Relaxed structures: I-42d CuGaS2(110) on F-43m SiC(110)

2 cells of CuGaS2(110) on 6 of SiC(110), with [1-10] along [1-1-1]; the film is strained by +1.8% and +0.4% in the plane and −1.0% along its normal. The learned potential PET-MAD placed the film on the substrate, for up to three pairs of terminations. DFT then relaxed up to 6 Å on each side of the interface, with the rest of the substrate held and the rest of the film rigid, and the same atoms of each slab alone.

The strained slab of I-42d CuGaS2(110) alone (24 Cu, 24 Ga and 48 S atoms), relaxed in r2SCAN+rVV10:
96
Lattice="6.1523 4.3503 0 -6.1523 8.7007 0 0 0 34.56" pbc="T T F"
S 0.621 2.93 6.779
S 0.621 9.455 6.779
S 3.698 5.082 7.068
S -2.455 7.257 7.068
Ga -1.371 2.646 7.591
Cu 1.519 4.77 7.572
Cu -4.634 6.945 7.572
Ga -1.371 9.171 7.59
Cu 1.203 1.967 8.757
Cu 1.203 8.492 8.757
S -2.585 4.015 8.921
Ga 4.422 3.967 8.913
Ga -1.731 6.142 8.913
S 0.571 6.249 8.948
S -5.582 8.424 8.948
S -2.585 10.54 8.921
Cu -1.731 2.908 10.755
S 0.578 2.95 10.773
Ga 1.367 5.116 10.786
S 3.664 5.091 10.791
Ga -4.786 7.291 10.786
S -2.489 7.267 10.791
Cu -1.731 9.434 10.755
S 0.578 9.475 10.773
Ga 1.352 1.837 12.64
S -2.498 4.016 12.634
Cu 4.433 4.003 12.638
Cu -1.719 6.178 12.638
S 0.579 6.194 12.643
S -5.574 8.369 12.643
Ga 1.352 8.362 12.64
S -2.498 10.542 12.634
Ga -1.724 2.924 14.496
S 0.578 2.931 14.5
Cu 1.358 5.093 14.493
S 3.656 5.106 14.491
Cu -4.794 7.268 14.493
S -2.496 7.281 14.491
Ga -1.723 9.45 14.496
S 0.578 9.456 14.5
S 0.578 6.191 16.347
S -5.574 8.367 16.347
Cu 1.357 1.828 16.351
S -2.497 4.019 16.356
Ga 4.428 4.012 16.353
Ga -1.724 6.187 16.353
Cu 1.357 8.353 16.351
S -2.497 10.545 16.356
Cu -1.718 2.918 18.206
S 0.58 2.93 18.205
Ga 1.353 5.099 18.21
S 3.655 5.106 18.214
Ga -4.8 7.275 18.21
S -2.498 7.281 18.214
Cu -1.718 9.444 18.206
S 0.58 9.456 18.205
Ga 1.352 1.837 20.067
S -2.498 4.016 20.061
Cu 4.433 4.003 20.064
Cu -1.719 6.178 20.064
S 0.579 6.194 20.07
S -5.574 8.369 20.07
Ga 1.352 8.362 20.067
S -2.498 10.542 20.061
Ga -1.724 2.924 21.923
S 0.578 2.931 21.927
Cu 1.358 5.093 21.92
S 3.656 5.106 21.918
Cu -4.794 7.268 21.92
S -2.496 7.281 21.918
Ga -1.723 9.45 21.923
S 0.578 9.456 21.927
Cu 1.354 1.817 23.805
S -2.497 4.039 23.788
Ga 4.44 4.034 23.783
Ga -1.713 6.209 23.783
S 0.585 6.18 23.764
Cu 1.354 8.342 23.805
S -5.567 8.356 23.764
S -2.497 10.565 23.788
S 0.495 2.923 25.641
Ga 1.354 5.044 25.632
S 3.649 5.165 25.615
Ga -4.799 7.22 25.632
S -2.503 7.341 25.615
S 0.495 9.449 25.641
Cu -1.891 3.084 25.799
Cu -1.891 9.609 25.799
Ga 1.719 1.544 26.953
Cu 4.608 3.675 26.966
Cu -1.544 5.85 26.966
Ga 1.719 8.069 26.953
S 0.638 6.161 27.473
S -5.515 8.336 27.473
S -2.458 4.02 27.793
S -2.458 10.545 27.793
